Relaxed structures: Fm-3m AgBr(100) on F-43m CdS(100)

2 cells of AgBr(100) on 2 of CdS(100), with [010] along [001]; the film is strained by +2.1% and +2.1% in the plane and −1.8% along its normal. The learned potential PET-MAD placed the film on the substrate, for up to three pairs of terminations. DFT then relaxed up to 6 Å on each side of the interface, with the rest of the substrate held and the rest of the film rigid, and the same atoms of each slab alone.

The interface (16 Ag, 16 Br, 16 Cd and 16 S atoms), relaxed in r2SCAN+rVV10:
64
Lattice="4.1451 4.1451 0 -4.1451 4.1451 0 0 0 57.6" pbc="T T F"
Cd 0.002 8.282 7.163
S -1.817 4.143 7.364
S 1.823 4.144 7.367
Cd -2.072 2.071 8.857
Cd -2.072 6.214 8.854
S 0.001 2.061 10.339
S 0 6.23 10.339
Cd 0 0 11.789
Cd 0 4.145 11.789
S -2.072 4.145 13.254
S 2.072 4.145 13.254
Cd -2.072 2.072 14.72
Cd 2.073 2.073 14.72
S 0 2.072 16.185
S 0 6.218 16.185
Cd 0 0 17.651
Cd 0 4.145 17.651
S -2.072 4.145 19.116
S 2.072 4.145 19.116
Cd -2.072 2.072 20.582
Cd 2.072 2.072 20.582
S 0 2.072 22.047
S 0 6.218 22.047
Cd 0 0 23.513
Cd 0 4.145 23.513
S -2.061 4.141 24.967
S 2.06 4.141 24.968
Cd -2.076 6.213 26.437
Cd 2.07 6.213 26.438
S -0.003 1.812 27.892
S -0.004 6.466 27.893
Cd -0.004 4.14 28.534
Ag -0.003 1.63 30.498
Ag -0.006 6.648 30.498
Br -1.886 4.136 30.673
Br 1.878 4.139 30.673
Br -0.005 1.954 33.353
Ag -1.917 4.136 33.442
Ag 1.909 4.143 33.44
Br -0.009 6.315 33.352
Ag -0.018 2.037 36.196
Br -2.091 4.109 36.196
Br 2.054 4.109 36.196
Ag -0.019 6.182 36.196
Br -0.018 2.037 39.016
Ag -2.091 4.109 39.016
Ag 2.054 4.109 39.016
Br -0.019 6.182 39.016
Ag -0.018 2.037 41.835
Br -2.091 4.109 41.835
Br 2.054 4.109 41.835
Ag -0.019 6.182 41.835
Br -0.018 2.037 44.655
Ag -2.091 4.109 44.655
Ag 2.054 4.109 44.655
Br -0.019 6.182 44.655
Br -2.085 4.121 47.422
Br 2.06 4.121 47.422
Ag -0.006 2.049 47.594
Ag -0.006 6.194 47.594
Ag -2.089 4.122 50.17
Ag 2.056 4.122 50.17
Br -0.021 2.049 50.415
Br -0.021 6.194 50.415

The strained slab of Fm-3m AgBr(100) alone (16 Ag and 16 Br atoms), relaxed in r2SCAN+rVV10:
32
Lattice="4.1451 4.1451 0 -4.1451 4.1451 0 0 0 33.6" pbc="T T F"
Br -2.125 4.693 6.833
Br 2.03 4.694 6.831
Ag -0.057 7.018 7.223
Ag -0.055 2.912 7.257
Ag -2.086 4.042 9.61
Ag 2.051 4.041 9.608
Br -0.02 1.977 9.814
Br -0.02 6.132 9.809
Ag -0.026 2.022 12.568
Br -2.099 4.094 12.568
Br 2.046 4.094 12.568
Ag -0.026 6.167 12.568
Br -0.026 2.022 15.388
Ag -2.099 4.094 15.388
Ag 2.046 4.094 15.388
Br -0.026 6.167 15.388
Ag -0.026 2.022 18.208
Br -2.099 4.094 18.208
Br 2.046 4.094 18.208
Ag -0.026 6.167 18.208
Br -0.026 2.022 21.027
Ag -2.099 4.094 21.027
Ag 2.046 4.094 21.027
Br -0.026 6.167 21.027
Br -2.092 4.106 23.795
Br 2.053 4.106 23.795
Ag -0.014 2.034 23.967
Ag -0.014 6.179 23.967
Ag -2.096 4.107 26.543
Ag 2.049 4.107 26.543
Br -0.029 2.034 26.787
Br -0.029 6.18 26.787

The interface (16 Ag, 16 Br, 16 Cd and 16 S atoms), relaxed in r2SCAN+rVV10:
64
Lattice="4.1451 4.1451 0 -4.1451 4.1451 0 0 0 60.48" pbc="T T F"
S 1.972 4.136 7.376
Cd 2.097 2.537 9.134
Cd 2.101 5.748 9.122
S 0.008 2.068 10.537
S 0.016 6.221 10.534
Cd -4.126 4.144 12.011
Cd -0.021 4.146 12.006
S -2.072 4.145 13.464
S 2.072 4.145 13.464
Cd -2.072 2.072 14.929
Cd 2.073 2.073 14.929
S 0 2.072 16.395
S 0 6.218 16.395
Cd 0 0 17.86
Cd 0 4.145 17.86
S -2.072 4.145 19.326
S 2.072 4.145 19.326
Cd -2.072 2.072 20.791
Cd 2.072 2.072 20.791
S 0 2.072 22.257
S 0 6.218 22.257
Cd 0 0 23.722
Cd 0 4.145 23.722
S -2.072 4.145 25.188
S 2.072 4.145 25.188
Cd 2.071 2.08 26.65
Cd 2.071 6.21 26.648
S -0.003 2.076 28.13
S -0.001 6.21 28.129
Cd -3.829 4.139 29.552
Cd -0.329 4.139 29.572
S -2.089 4.175 31.192
Ag -2.082 2.336 33.105
Ag -2.084 6.03 33.111
Br 0.343 4.191 33.251
Br 3.783 4.191 33.264
Br -2.098 2.222 35.988
Ag 0.072 4.195 35.998
Ag 4.014 4.195 36.007
Br -2.098 6.166 35.988
Br -0.024 0.05 38.796
Ag -2.096 2.122 38.796
Ag 2.049 2.122 38.796
Br -0.024 4.195 38.796
Ag -0.024 0.05 41.616
Br -2.096 2.122 41.616
Br 2.049 2.122 41.616
Ag -0.024 4.195 41.616
Br -0.024 0.05 44.436
Ag -2.096 2.122 44.436
Ag 2.049 2.122 44.436
Br -0.024 4.195 44.436
Ag -0.024 0.05 47.255
Br -2.096 2.122 47.255
Br 2.049 2.122 47.255
Ag -0.024 4.195 47.255
Br -0.018 0.061 50.023
Br -0.018 4.206 50.023
Ag -2.084 2.135 50.195
Ag 2.061 2.134 50.195
Ag -0.021 0.062 52.771
Ag -0.021 4.207 52.771
Br -2.099 2.135 53.015
Br 2.046 2.135 53.015
